Relaxed structures from a DFT study of interstitial H in amorphous In-Zn oxide (In:Zn = 1:1)

They can include metastable forms and reference structures, such as a clean host or a free molecule. Learned potentials proposed many of the starting structures, and made any amorphous part.

A periodic cell (In36O90Zn36), relaxed in r2SCAN:
162
Lattice="12.8149 0 0 0 12.8149 0 0 0 12.8149" pbc="T T T"
O 11.188 11.896 0.261
O 1.151 11.493 0.358
In 9.694 10.444 0.645
In 5.218 12.623 0.577
O 6.479 1.498 0.735
O 3.05 9.208 0.655
Zn 4.935 8.969 0.939
Zn 11.826 1.965 1.288
O 8.712 3.501 1.257
Zn 7.615 5.092 1.318
O 0.635 6.371 1.342
O 5.615 10.75 1.333
In 4.616 5.524 1.355
O 3.859 3.494 1.508
O 11.547 3.875 1.462
O 8.301 6.882 1.501
In 10.443 7.083 1.529
Zn 12.624 12.315 1.499
In 8.388 0.918 1.642
O 10.755 9.057 1.832
Zn 2.129 10.436 1.792
O 5.549 7.426 1.865
O 8.698 11.711 2.049
In 2.323 2.05 2.119
O 4.133 0.866 2.284
O 0.425 1.15 2.335
In 5.573 2.518 2.414
O 10.251 1.424 2.468
O 6.172 4.578 2.527
Zn 7.008 10.951 2.649
Zn 1.635 7.266 2.752
In 12.698 4.945 2.873
Zn 7.279 7.774 2.899
In 9.875 3.531 2.98
O 3.354 6.207 3.011
O 1.109 9.086 3.012
O 10.716 5.873 3.14
O 12.02 11.46 3.068
O 1.495 3.553 3.333
Zn 11.988 9.514 3.295
O 7.233 1.572 3.367
O 2.523 11.511 3.399
Zn 10.469 12.617 3.639
Zn 4.641 7.476 3.678
O 7.522 9.457 3.782
Zn 4.117 12.569 3.947
O 11.571 3.5 4.196
O 5.962 11.804 4.241
Zn 0.108 2.132 4.291
O 0.906 6.11 4.324
O 8.511 4.432 4.409
Zn 2.381 9.727 4.404
In 0.654 12.129 4.432
In 2.744 4.784 4.487
O 6.378 6.945 4.493
O 4.132 9.06 4.505
O 4.578 3.653 4.579
In 6.371 4.835 4.558
Zn 9.74 6.103 4.747
O 1.696 1.131 4.797
O 11.79 0.54 4.988
O 11.162 9.784 5.041
O 9.148 12.222 5.072
In 7.295 0.46 5.165
In 9.139 9.87 5.19
In 5.773 9.988 5.349
O 9.144 7.669 5.677
O 1.213 10.537 5.744
O 4.308 0.74 5.76
Zn 4.978 2.557 6.118
Zn 11.337 3.655 6.114
O 7.019 2.325 6.229
Zn 2.418 0.611 6.392
O 2.766 5.678 6.418
In 8.482 3.852 6.528
O 10.19 5.194 6.476
In 0.631 6.073 6.456
In 7.176 7.34 6.486
Zn 12.434 9.539 6.487
O 7.507 9.745 6.523
O 0.343 3.957 6.572
O 6.677 5.177 6.606
In 10.652 0.276 6.708
O 12.172 7.627 6.832
O 10.105 2.336 6.985
O 4.6 10.641 7.005
Zn 2.627 10.449 7.192
O 6.921 12.708 7.234
Zn 3.655 7.239 7.331
O 5.407 8.017 7.314
Zn 4.949 12.481 7.282
In 10.305 7.05 7.558
O 9.851 11.404 7.655
O 12.483 0.664 7.787
Zn 0.257 2.484 7.839
O 2.398 8.646 7.763
Zn 7.927 11.205 7.861
O 2.47 12.319 7.881
O 4.959 3.03 8.019
Zn 5.533 4.947 8.2
O 8.236 6.847 8.224
Zn 2.421 4.888 8.443
O 12.679 10.169 8.358
In 6.857 1.799 8.452
Zn 5.361 9.543 8.477
O 8.222 3.679 8.597
O 0.902 6.152 8.659
O 1.822 3.119 8.883
O 3.947 5.954 8.87
O 4.96 0.545 9.033
O 10.14 8.658 9
In 0.717 12.154 9.061
In 9.934 2.58 9.236
O 8.754 0.864 9.294
In 3.476 1.953 9.299
In 1.066 8.337 9.295
O 7.229 10.023 9.348
In 10.799 10.574 9.272
O 11.921 3.145 9.413
Zn 8.202 8.401 9.369
Zn 12.342 5.119 9.515
O 10.61 5.958 9.46
In 8.405 5.429 9.861
O 6.244 5.461 9.996
O 4.654 10.171 10.207
O 1.675 0.825 10.349
Zn 4.758 12.139 10.411
O 11.739 12.128 10.382
O 1.352 10.465 10.489
O 6.72 2.229 10.601
O 3.888 3.213 10.842
In 4.503 6.668 10.789
Zn 7.755 0.424 10.882
In 0.664 2.606 10.919
Zn 5.642 3.86 10.93
In 10.69 7.623 10.898
O 2.662 7.799 10.855
O 8.518 7.254 10.977
O 12.803 7.852 11.05
O 9.397 3.845 11.079
O 0.304 4.701 11.406
In 6.563 10.024 11.377
O 10.681 9.712 11.502
In 3.033 9.838 11.514
O 6.42 12.093 11.564
Zn 10.752 0.461 11.716
In 12.527 10.641 11.825
O 5.69 8.093 11.917
O 11.755 2.107 12.121
O 3.701 12.074 12.057
Zn 2.044 0.218 12.192
In 1.304 6.534 12.167
O 8.964 0.986 12.341
In 7.843 2.901 12.252
In 11.117 4.26 12.267
O 3.385 5.651 12.421
Zn 3.163 3.577 12.503
O 10.749 6.284 12.525
Zn 7.546 7.584 12.612
O 6.397 4.57 12.653
O 1.853 2.106 12.806
O 7.99 9.514 12.777

A periodic cell (HIn36O90Zn36, charge +1), relaxed in r2SCAN:
163
Lattice="12.8149 0 0 0 12.8149 0 0 0 12.8149" pbc="T T T"
O 1.872 2.076 0.008
O 11.132 11.909 0.353
O 1.121 11.585 0.461
O 3.008 9.238 0.6
In 5.202 12.631 0.607
In 9.659 10.426 0.69
O 6.465 1.524 0.773
Zn 4.889 8.97 0.895
O 8.893 3.712 1.077
Zn 7.61 5.15 1.234
In 4.639 5.528 1.3
O 0.633 6.401 1.321
Zn 11.778 1.946 1.36
O 5.567 10.744 1.356
O 3.855 3.498 1.481
O 11.61 3.862 1.498
O 8.296 6.931 1.481
In 10.434 7.139 1.543
Zn 12.58 12.316 1.611
In 8.342 0.846 1.677
O 5.554 7.447 1.83
Zn 2.156 10.483 1.789
O 10.741 9.098 1.912
In 2.314 2.04 2.138
O 8.627 11.665 2.075
O 4.128 0.88 2.32
O 0.401 1.178 2.381
O 10.177 1.449 2.5
In 5.547 2.533 2.463
O 6.217 4.583 2.478
Zn 1.641 7.31 2.7
Zn 6.934 10.932 2.692
In 9.863 3.58 2.946
In 12.707 4.984 2.87
O 3.367 6.249 2.942
Zn 7.279 7.818 2.871
O 1.123 9.119 2.998
O 10.72 5.896 3.123
O 12.028 11.488 3.206
O 1.517 3.595 3.31
O 7.229 1.573 3.382
Zn 12.018 9.538 3.353
O 2.531 11.532 3.436
Zn 4.651 7.518 3.634
Zn 10.514 12.698 3.714
O 7.53 9.463 3.811
Zn 4.096 12.611 4.007
O 11.552 3.52 4.172
Zn 0.122 2.187 4.287
O 0.899 6.155 4.316
O 5.934 11.804 4.304
O 8.546 4.461 4.401
In 2.799 4.828 4.389
Zn 2.376 9.739 4.4
O 4.646 3.668 4.546
In 6.431 4.897 4.497
O 6.391 6.986 4.475
O 4.119 9.052 4.534
In 0.719 12.189 4.523
Zn 9.78 6.122 4.744
O 1.747 1.194 4.762
O 11.832 0.605 5.055
O 11.194 9.669 5.118
O 9.192 12.212 5.108
In 7.325 0.437 5.173
In 9.165 9.869 5.193
In 5.763 9.962 5.398
O 9.199 7.666 5.715
O 4.358 0.903 5.755
O 1.212 10.532 5.774
Zn 5.214 2.678 6.126
Zn 11.321 3.598 6.082
O 7.163 2.308 6.221
Zn 2.664 1.734 6.265
O 2.807 5.662 6.314
In 0.63 5.97 6.422
O 0.334 3.866 6.487
In 8.533 3.883 6.533
O 10.263 5.209 6.463
In 7.215 7.356 6.476
O 7.536 9.751 6.528
O 6.725 5.181 6.561
Zn 12.45 9.551 6.568
In 10.67 0.252 6.756
O 10.153 2.323 7.049
O 4.578 10.681 7.027
H 1.709 12.495 7.071
O 12.353 7.609 7.155
O 5.424 8.076 7.234
Zn 2.644 10.347 7.178
Zn 4.902 12.539 7.208
O 6.909 12.706 7.245
Zn 3.714 7.204 7.26
In 10.334 7.034 7.59
O 2.414 8.553 7.732
O 9.859 11.4 7.723
O 12.519 0.581 7.793
Zn 0.281 2.419 7.819
O 2.334 12.265 7.777
O 2.3 2.734 7.858
Zn 7.929 11.202 7.871
O 5.151 3.02 8.058
Zn 2.598 4.694 8.156
Zn 5.641 4.953 8.19
O 8.244 6.83 8.226
O 12.717 10.154 8.446
In 6.923 1.78 8.464
Zn 5.37 9.559 8.469
O 8.26 3.678 8.594
O 1.021 5.812 8.605
O 3.991 5.899 8.764
O 4.91 0.477 9.011
O 10.136 8.637 9.03
In 0.962 8.024 9.07
In 0.674 12.163 9.179
In 3.53 1.935 9.322
In 9.988 2.591 9.257
O 7.215 10.004 9.347
In 10.821 10.541 9.325
O 8.765 0.889 9.354
O 12.059 3.044 9.424
Zn 8.193 8.384 9.377
O 10.629 5.897 9.457
Zn 12.359 5.057 9.582
In 8.408 5.411 9.863
O 6.247 5.462 10.008
O 4.624 10.163 10.188
O 1.677 1 10.292
Zn 4.752 12.123 10.433
O 11.67 12.156 10.448
O 6.628 2.212 10.625
O 3.699 3.435 10.678
In 4.463 6.636 10.72
O 1.365 10.758 10.663
O 2.622 7.75 10.758
Zn 7.726 0.408 10.897
Zn 5.574 3.853 10.886
In 10.693 7.59 10.902
O 12.805 7.657 10.875
O 8.525 7.227 10.977
O 9.369 3.799 11.053
In 0.53 2.559 11.157
In 2.981 9.746 11.42
In 6.531 10.014 11.367
O 0.225 4.642 11.479
O 10.761 9.665 11.563
O 6.408 12.078 11.586
Zn 10.648 0.431 11.772
O 5.659 8.08 11.88
In 12.507 10.732 11.927
In 1.284 6.475 12.138
O 3.713 12.135 12.066
Zn 2.034 0.179 12.151
O 11.613 2.079 12.213
In 7.78 2.881 12.27
O 8.887 0.975 12.39
In 10.936 4.256 12.399
O 3.374 5.658 12.394
Zn 3.173 3.564 12.476
O 6.333 4.545 12.633
O 10.75 6.306 12.558
Zn 7.521 7.596 12.585
O 7.991 9.513 12.732

A periodic cell (HIn36O90Zn36, charge +1), relaxed in HSE06:
163
Lattice="12.8149 0 0 0 12.8149 0 0 0 12.8149" pbc="T T T"
O 1.865 2.1 0.008
O 11.126 11.9 0.355
O 1.107 11.605 0.454
O 3.023 9.279 0.556
In 5.222 12.625 0.601
In 9.657 10.43 0.693
O 6.472 1.501 0.773
Zn 4.891 8.982 0.879
O 8.863 3.685 1.121
Zn 7.586 5.128 1.245
In 4.601 5.535 1.343
O 0.69 6.351 1.305
Zn 11.76 1.972 1.369
O 5.584 10.753 1.354
O 3.857 3.503 1.487
O 11.587 3.887 1.49
O 8.267 6.921 1.465
In 10.386 7.133 1.543
Zn 12.577 12.322 1.618
In 8.343 0.856 1.685
O 5.517 7.449 1.835
Zn 2.146 10.49 1.763
O 10.719 9.084 1.897
O 8.615 11.675 2.049
In 2.312 2.055 2.126
O 4.119 0.903 2.321
O 0.399 1.197 2.364
In 5.556 2.527 2.427
O 10.168 1.451 2.515
O 6.183 4.58 2.488
Zn 1.621 7.293 2.708
Zn 6.937 10.939 2.707
In 12.705 4.973 2.861
Zn 7.248 7.808 2.863
In 9.86 3.581 2.951
O 3.361 6.249 2.982
O 1.12 9.113 2.977
O 10.723 5.913 3.119
O 12.034 11.494 3.212
O 1.525 3.592 3.317
Zn 12.004 9.541 3.337
O 7.203 1.557 3.38
O 2.527 11.534 3.425
Zn 4.652 7.518 3.661
Zn 10.515 12.704 3.741
O 7.54 9.452 3.795
Zn 4.097 12.625 3.999
O 11.553 3.514 4.156
Zn 0.119 2.167 4.278
O 0.876 6.134 4.311
O 5.937 11.805 4.323
O 8.541 4.45 4.4
In 2.793 4.821 4.402
Zn 2.378 9.745 4.369
In 6.429 4.886 4.501
O 6.394 6.966 4.476
O 4.125 9.065 4.544
In 0.719 12.174 4.525
O 4.64 3.705 4.592
Zn 9.776 6.115 4.744
O 1.724 1.166 4.788
O 11.832 0.584 5.078
O 11.168 9.658 5.106
O 9.179 12.212 5.119
In 7.329 0.439 5.177
In 9.148 9.848 5.172
In 5.751 9.976 5.412
O 9.185 7.658 5.721
O 4.361 0.904 5.764
O 1.209 10.515 5.757
Zn 5.226 2.668 6.133
Zn 11.309 3.598 6.067
O 7.18 2.306 6.224
Zn 2.655 1.667 6.297
O 2.781 5.681 6.307
In 0.616 5.952 6.41
O 0.311 3.867 6.503
In 8.53 3.886 6.536
O 10.251 5.207 6.461
In 7.21 7.346 6.475
O 7.532 9.764 6.506
O 6.737 5.18 6.559
Zn 12.44 9.542 6.553
In 10.674 0.261 6.779
O 4.569 10.689 7.033
O 10.153 2.325 7.052
O 12.347 7.59 7.141
H 1.613 12.471 7.073
O 5.431 8.077 7.222
Zn 2.628 10.355 7.179
Zn 4.919 12.545 7.217
Zn 3.71 7.212 7.282
O 6.916 12.722 7.258
In 10.327 7.027 7.589
O 2.278 12.276 7.746
O 12.509 0.586 7.817
Zn 0.282 2.424 7.84
O 2.426 8.568 7.781
O 9.87 11.428 7.761
O 2.309 2.733 7.863
Zn 7.942 11.203 7.856
O 5.178 3.012 8.07
Zn 2.601 4.705 8.136
Zn 5.657 4.946 8.202
O 8.245 6.834 8.222
O 12.721 10.156 8.436
In 6.944 1.788 8.467
Zn 5.373 9.565 8.462
O 8.277 3.697 8.596
O 1.017 5.808 8.585
O 4.005 5.894 8.768
O 4.871 0.476 9.017
In 0.944 7.993 9.04
O 10.157 8.634 9.023
In 0.669 12.172 9.192
In 3.536 1.954 9.326
In 9.989 2.611 9.253
O 7.212 9.99 9.335
In 10.845 10.531 9.323
O 8.776 0.922 9.363
O 12.048 3.048 9.439
O 10.632 5.905 9.449
Zn 8.22 8.386 9.376
Zn 12.363 5.06 9.579
In 8.417 5.421 9.861
O 6.257 5.466 10.021
O 4.62 10.159 10.197
O 1.664 1.017 10.293
Zn 4.75 12.121 10.443
O 11.674 12.151 10.451
O 6.665 2.211 10.621
O 3.726 3.425 10.688
In 4.477 6.619 10.729
O 1.368 10.769 10.67
O 0.005 7.601 10.838
O 2.632 7.712 10.773
Zn 7.728 0.426 10.91
Zn 5.601 3.838 10.893
In 10.713 7.59 10.897
O 8.555 7.221 10.969
O 9.391 3.823 11.063
In 0.519 2.554 11.162
In 6.538 10.016 11.347
In 2.966 9.709 11.376
O 0.234 4.633 11.475
O 10.81 9.656 11.543
O 6.418 12.063 11.571
Zn 10.655 0.437 11.786
O 5.673 8.088 11.865
In 12.509 10.759 11.925
In 1.299 6.459 12.128
O 3.732 12.21 12.077
Zn 2.04 0.198 12.153
O 11.616 2.089 12.219
In 7.816 2.886 12.267
O 8.892 0.986 12.402
In 10.969 4.282 12.382
O 3.405 5.656 12.405
Zn 3.183 3.567 12.477
O 6.368 4.497 12.629
O 10.771 6.324 12.566
Zn 7.535 7.611 12.56
O 8.024 9.527 12.679

A periodic cell (HIn36O90Zn36, charge +1), relaxed in r2SCAN:
163
Lattice="12.8149 0 0 0 12.8149 0 0 0 12.8149" pbc="T T T"
O 11.151 11.936 0.336
O 1.141 11.61 0.458
O 3.031 9.291 0.606
In 5.208 12.649 0.571
In 9.688 10.431 0.668
O 6.459 1.538 0.765
Zn 4.905 9.005 0.908
O 8.906 3.725 1.067
Zn 7.612 5.153 1.25
Zn 11.785 1.937 1.347
In 4.654 5.545 1.285
O 0.664 6.38 1.33
O 3.864 3.517 1.429
O 5.57 10.788 1.381
O 11.633 3.855 1.495
O 8.295 6.937 1.473
In 10.426 7.133 1.537
Zn 12.602 12.331 1.603
In 8.348 0.854 1.652
O 5.557 7.46 1.818
Zn 2.15 10.504 1.809
O 10.748 9.089 1.901
In 2.317 2.101 1.994
O 8.688 11.68 2.085
O 4.098 0.902 2.337
O 0.44 1.188 2.399
O 10.191 1.452 2.484
In 5.54 2.537 2.466
O 6.211 4.582 2.481
Zn 1.662 7.301 2.71
Zn 6.982 10.936 2.671
In 9.858 3.58 2.939
In 12.712 4.975 2.877
Zn 7.279 7.813 2.871
O 3.381 6.222 2.954
O 1.148 9.119 3.009
O 10.72 5.892 3.118
O 12.013 11.466 3.162
Zn 12.027 9.511 3.333
O 7.249 1.582 3.358
O 1.528 3.509 3.359
O 2.487 11.586 3.478
Zn 4.658 7.5 3.635
Zn 10.479 12.655 3.662
O 7.552 9.464 3.799
Zn 4.171 12.518 3.96
Zn 0.051 2.162 4.225
O 11.536 3.534 4.178
O 0.919 6.129 4.308
O 5.982 11.811 4.289
O 8.53 4.452 4.386
In 2.802 4.794 4.406
O 4.17 9.115 4.414
Zn 2.405 9.737 4.426
O 4.633 3.62 4.519
In 6.404 4.863 4.513
O 6.395 6.966 4.463
H 2.463 1.365 4.631
In 0.643 12.091 4.569
Zn 9.764 6.109 4.736
O 11.832 0.579 5.006
O 1.619 1.192 5.072
O 11.219 9.696 5.106
O 9.2 12.225 5.101
In 7.345 0.467 5.162
In 9.184 9.864 5.193
In 5.793 9.956 5.38
O 9.21 7.672 5.698
O 4.208 0.823 5.761
O 1.223 10.486 5.784
Zn 5.038 2.588 6.133
Zn 11.305 3.628 6.095
O 7.067 2.33 6.19
O 2.822 5.655 6.316
In 0.656 5.982 6.432
O 0.304 3.912 6.51
In 8.496 3.866 6.515
O 10.215 5.209 6.464
In 7.222 7.351 6.463
O 7.557 9.747 6.522
O 6.72 5.197 6.561
Zn 12.462 9.521 6.572
In 10.662 0.266 6.732
Zn 2.473 0.988 6.818
O 10.113 2.326 7.008
O 4.604 10.664 6.989
O 12.351 7.6 7.144
O 5.425 8.072 7.202
Zn 2.631 10.449 7.248
Zn 4.941 12.512 7.223
O 6.929 12.715 7.214
Zn 3.703 7.215 7.274
In 10.335 7.036 7.582
O 2.427 8.599 7.721
O 9.87 11.402 7.698
O 12.495 0.626 7.767
Zn 0.275 2.464 7.818
O 2.265 2.688 7.926
Zn 7.939 11.211 7.856
O 2.469 12.265 7.944
O 5.11 3.039 8.041
Zn 2.607 4.646 8.152
Zn 5.622 4.959 8.176
O 8.249 6.85 8.219
In 6.892 1.804 8.446
Zn 5.365 9.553 8.444
O 12.73 10.151 8.436
O 8.24 3.688 8.582
O 1.049 5.828 8.613
O 3.977 5.907 8.762
O 5.002 0.527 9.013
O 10.15 8.654 9.022
In 1.001 8.039 9.078
In 0.718 12.17 9.085
In 9.965 2.601 9.234
O 8.743 0.902 9.328
O 7.218 10.016 9.328
In 10.839 10.56 9.304
In 3.549 1.931 9.364
O 12.02 3.075 9.41
Zn 8.207 8.404 9.365
O 10.629 5.915 9.451
Zn 12.366 5.086 9.566
In 8.411 5.429 9.851
O 6.251 5.494 9.988
O 4.635 10.164 10.172
O 1.659 1.012 10.289
Zn 4.757 12.117 10.383
O 11.685 12.177 10.412
O 6.635 2.244 10.626
O 3.728 3.478 10.656
In 4.466 6.663 10.705
O 1.373 10.781 10.655
O 2.628 7.782 10.756
Zn 7.712 0.431 10.877
Zn 5.596 3.891 10.882
In 10.7 7.606 10.896
O 12.811 7.66 10.867
O 9.37 3.818 11.043
O 8.533 7.248 10.973
In 0.506 2.568 11.106
In 6.545 10.021 11.347
In 2.988 9.777 11.419
O 0.225 4.65 11.466
O 10.773 9.681 11.566
O 6.411 12.084 11.571
Zn 10.65 0.44 11.739
O 5.664 8.101 11.877
In 12.518 10.77 11.897
O 3.723 12.168 12.028
Zn 2.019 0.169 12.088
In 1.278 6.485 12.134
O 11.614 2.084 12.207
In 7.788 2.903 12.261
O 8.888 0.986 12.371
Zn 3.159 3.631 12.426
In 10.945 4.261 12.391
O 3.373 5.695 12.387
O 6.343 4.582 12.632
O 10.772 6.313 12.551
Zn 7.522 7.612 12.58
O 7.988 9.538 12.746
O 1.871 2.111 12.754

A periodic cell (HIn36O90Zn36, charge +1), relaxed in HSE06:
163
Lattice="12.8149 0 0 0 12.8149 0 0 0 12.8149" pbc="T T T"
O 11.144 11.926 0.339
O 1.126 11.626 0.452
O 3.045 9.329 0.561
In 5.234 12.641 0.561
In 9.687 10.43 0.667
O 6.465 1.517 0.772
Zn 4.907 9.012 0.89
O 8.874 3.702 1.107
Zn 7.589 5.136 1.263
In 4.627 5.544 1.315
O 0.707 6.339 1.314
Zn 11.767 1.965 1.352
O 3.864 3.519 1.435
O 5.58 10.795 1.379
O 11.605 3.881 1.487
O 8.271 6.929 1.458
In 10.385 7.128 1.536
Zn 12.598 12.334 1.612
In 8.349 0.86 1.663
O 5.526 7.458 1.818
Zn 2.139 10.506 1.781
O 10.726 9.077 1.89
In 2.315 2.111 1.994
O 8.669 11.685 2.052
O 4.087 0.927 2.35
O 0.431 1.207 2.38
In 5.544 2.529 2.442
O 10.182 1.455 2.499
O 6.182 4.574 2.493
Zn 1.646 7.285 2.712
Zn 6.982 10.942 2.686
In 9.855 3.581 2.943
In 12.706 4.97 2.867
Zn 7.253 7.805 2.863
O 3.378 6.222 2.981
O 1.146 9.112 2.986
O 10.722 5.911 3.115
O 12.022 11.474 3.177
Zn 12.012 9.517 3.319
O 7.22 1.558 3.36
O 1.532 3.513 3.356
O 2.484 11.584 3.47
Zn 4.662 7.5 3.651
Zn 10.49 12.672 3.692
O 7.561 9.453 3.785
Zn 4.173 12.53 3.955
Zn 0.052 2.15 4.213
O 11.537 3.531 4.161
O 0.9 6.112 4.302
O 5.981 11.808 4.309
O 8.527 4.437 4.387
In 2.798 4.792 4.408
O 4.174 9.112 4.437
Zn 2.406 9.74 4.394
In 6.405 4.853 4.516
O 6.4 6.947 4.462
H 2.467 1.343 4.64
O 4.629 3.652 4.554
In 0.652 12.079 4.575
Zn 9.76 6.099 4.738
O 11.849 0.565 5.032
O 1.619 1.174 5.064
O 11.195 9.681 5.098
O 9.198 12.236 5.114
In 7.348 0.466 5.17
In 9.171 9.837 5.172
In 5.782 9.966 5.394
O 9.195 7.661 5.704
O 4.198 0.829 5.77
O 1.223 10.471 5.768
Zn 5.049 2.584 6.137
Zn 11.29 3.629 6.077
O 7.081 2.324 6.196
O 2.799 5.665 6.306
In 0.644 5.964 6.419
O 0.28 3.911 6.523
In 8.49 3.865 6.521
O 10.2 5.206 6.464
In 7.218 7.338 6.462
O 7.556 9.76 6.498
O 6.729 5.194 6.556
Zn 12.459 9.507 6.559
In 10.67 0.276 6.751
Zn 2.465 0.99 6.821
O 10.113 2.327 7.012
O 4.598 10.669 6.997
O 12.344 7.577 7.127
O 5.434 8.072 7.192
Zn 4.937 12.517 7.231
O 6.923 12.724 7.221
Zn 3.704 7.219 7.284
Zn 2.616 10.448 7.251
In 10.329 7.028 7.582
O 9.879 11.436 7.735
O 12.49 0.631 7.788
Zn 0.271 2.471 7.843
O 2.43 8.599 7.752
Zn 7.951 11.215 7.838
O 2.272 2.689 7.931
O 2.444 12.263 7.94
O 5.131 3.034 8.05
Zn 2.611 4.658 8.135
Zn 5.638 4.952 8.188
O 8.252 6.854 8.214
Zn 5.375 9.56 8.438
O 12.735 10.155 8.425
In 6.897 1.803 8.452
O 8.251 3.705 8.585
O 1.044 5.819 8.594
O 3.99 5.906 8.765
O 4.98 0.537 9.021
O 10.171 8.653 9.018
In 0.997 7.998 9.057
In 0.716 12.176 9.091
In 9.958 2.618 9.232
O 8.743 0.934 9.335
O 7.216 10.002 9.316
In 10.864 10.552 9.297
In 3.55 1.946 9.367
O 12.003 3.077 9.428
O 10.63 5.923 9.445
Zn 8.235 8.406 9.363
Zn 12.365 5.086 9.565
In 8.416 5.44 9.848
O 6.258 5.496 10.003
O 4.629 10.165 10.18
O 1.647 1.03 10.293
Zn 4.757 12.119 10.393
O 11.685 12.169 10.415
O 6.667 2.248 10.631
O 3.748 3.465 10.668
In 4.475 6.647 10.712
O 1.375 10.791 10.664
O 0.01 7.604 10.834
O 2.634 7.748 10.762
Zn 7.713 0.451 10.895
Zn 5.614 3.878 10.892
In 10.719 7.607 10.892
O 8.56 7.243 10.964
In 0.493 2.562 11.115
O 9.384 3.841 11.055
In 6.551 10.022 11.325
In 2.974 9.742 11.375
O 0.231 4.64 11.463
O 10.818 9.669 11.559
O 6.423 12.068 11.558
Zn 10.654 0.444 11.756
O 5.674 8.108 11.858
In 12.52 10.795 11.895
O 3.745 12.254 12.035
Zn 2.024 0.187 12.093
In 1.288 6.467 12.126
O 11.613 2.095 12.211
In 7.815 2.912 12.264
O 8.891 0.999 12.386
Zn 3.164 3.627 12.43
In 10.97 4.286 12.375
O 3.394 5.693 12.392
O 6.362 4.548 12.636
O 10.786 6.33 12.56
Zn 7.534 7.624 12.556
O 8.015 9.547 12.694
O 1.859 2.132 12.763

A periodic cell (HIn36O90Zn36, charge +1), relaxed in r2SCAN:
163
Lattice="12.8149 0 0 0 12.8149 0 0 0 12.8149" pbc="T T T"
O 1.86 2.062 0.016
O 11.17 11.91 0.296
O 1.125 11.576 0.45
O 2.998 9.243 0.56
In 5.201 12.639 0.607
In 9.67 10.461 0.672
O 6.44 1.548 0.797
Zn 4.873 8.949 0.863
O 8.875 3.737 1.095
Zn 7.601 5.181 1.252
In 4.636 5.526 1.287
O 0.63 6.401 1.326
O 5.598 10.719 1.278
Zn 11.829 1.988 1.419
O 3.829 3.505 1.5
O 11.592 3.891 1.502
O 8.308 6.961 1.472
In 10.45 7.157 1.539
Zn 12.591 12.31 1.615
In 8.321 0.875 1.718
O 5.552 7.447 1.821
O 10.815 9.128 1.819
Zn 2.171 10.477 1.778
O 8.614 11.681 2.019
In 2.302 2.019 2.162
O 4.125 0.875 2.314
O 0.412 1.15 2.403
O 10.182 1.459 2.511
In 5.522 2.545 2.493
O 6.208 4.598 2.481
Zn 6.944 10.922 2.639
Zn 1.637 7.301 2.712
In 12.699 4.984 2.878
O 3.362 6.242 2.944
Zn 7.276 7.817 2.87
In 9.857 3.589 2.953
O 1.125 9.118 2.976
O 10.718 5.92 3.126
O 12.023 11.53 3.233
O 1.505 3.589 3.324
Zn 12.025 9.571 3.333
O 7.228 1.612 3.407
O 2.55 11.523 3.417
Zn 4.652 7.503 3.628
O 7.56 9.474 3.784
Zn 10.577 12.796 3.785
Zn 4.1 12.623 4.011
O 11.552 3.506 4.169
O 5.966 11.811 4.23
O 0.893 6.142 4.322
O 8.536 4.467 4.405
In 2.818 4.797 4.384
Zn 2.393 9.729 4.37
Zn 0.238 2.3 4.498
O 4.656 3.645 4.524
In 6.418 4.893 4.504
O 6.394 6.993 4.473
O 4.142 9.053 4.515
In 0.749 12.211 4.533
Zn 9.764 6.125 4.742
O 1.804 1.186 4.776
O 11.199 9.641 5.096
O 9.199 12.254 5.11
In 7.292 0.454 5.185
O 11.893 0.626 5.191
In 9.177 9.871 5.204
In 5.795 9.993 5.327
O 9.198 7.666 5.719
O 1.216 10.5 5.733
O 4.42 0.824 5.753
Zn 5.102 2.634 6.133
Zn 11.261 3.567 6.078
O 7.107 2.322 6.241
O 2.798 5.623 6.309
O 0.303 3.755 6.437
In 0.611 5.89 6.407
Zn 2.581 1.157 6.491
In 8.492 3.888 6.536
O 10.255 5.198 6.457
In 7.204 7.365 6.483
Zn 12.493 9.502 6.524
O 7.522 9.725 6.509
O 6.707 5.194 6.56
In 10.595 0.246 6.788
O 4.641 10.623 6.992
O 10.101 2.319 7.056
Zn 2.683 10.426 7.093
O 12.383 7.581 7.154
O 6.921 12.69 7.239
Zn 3.681 7.183 7.276
Zn 4.907 12.485 7.271
O 5.427 7.966 7.35
In 10.341 7.014 7.578
O 2.438 8.61 7.72
O 9.823 11.358 7.711
O 2.539 12.362 7.673
Zn 0.257 2.38 7.871
O 2.248 2.64 7.867
Zn 7.89 11.172 7.879
O 12.289 0.578 8.132
O 5.098 3.043 8.053
Zn 2.607 4.59 8.112
Zn 5.606 4.977 8.175
O 8.251 6.819 8.22
O 12.733 10.219 8.389
In 6.891 1.795 8.456
Zn 5.352 9.516 8.471
O 8.234 3.7 8.598
O 1.02 5.741 8.565
O 3.927 5.858 8.778
In 0.947 12.092 8.935
O 4.998 0.521 9.039
In 1.029 7.935 9.035
O 10.145 8.609 8.992
O 8.749 0.916 9.346
In 3.524 1.915 9.32
In 9.956 2.627 9.263
O 7.21 9.986 9.35
In 10.846 10.505 9.268
O 12.031 3.06 9.45
Zn 8.196 8.376 9.364
O 10.632 5.885 9.452
H 11.642 0.133 9.585
Zn 12.361 5.056 9.597
In 8.39 5.42 9.864
O 6.224 5.48 9.997
O 4.626 10.188 10.176
O 1.659 0.971 10.279
Zn 4.77 12.142 10.433
O 11.457 12.341 10.371
O 6.637 2.253 10.635
O 1.363 10.836 10.623
O 3.695 3.393 10.705
In 4.46 6.642 10.706
O 2.632 7.774 10.733
O 0.012 7.625 10.83
Zn 7.713 0.451 10.891
Zn 5.554 3.87 10.877
In 10.713 7.591 10.869
O 8.547 7.23 10.969
O 9.353 3.818 11.071
In 0.536 2.552 11.156
O 10.835 9.737 11.407
In 2.977 9.776 11.387
In 6.535 10.037 11.374
O 0.235 4.639 11.485
O 6.419 12.099 11.59
Zn 10.584 0.525 11.886
O 5.674 8.094 11.869
In 12.545 10.764 11.896
Zn 2.038 0.183 12.128
In 1.285 6.469 12.147
O 3.715 12.132 12.058
O 11.629 2.11 12.254
In 7.746 2.919 12.3
O 8.831 1.014 12.429
In 10.938 4.275 12.395
O 3.362 5.667 12.384
Zn 3.168 3.548 12.493
O 10.781 6.336 12.547
O 6.31 4.595 12.637
Zn 7.535 7.607 12.568
O 8.066 9.516 12.655
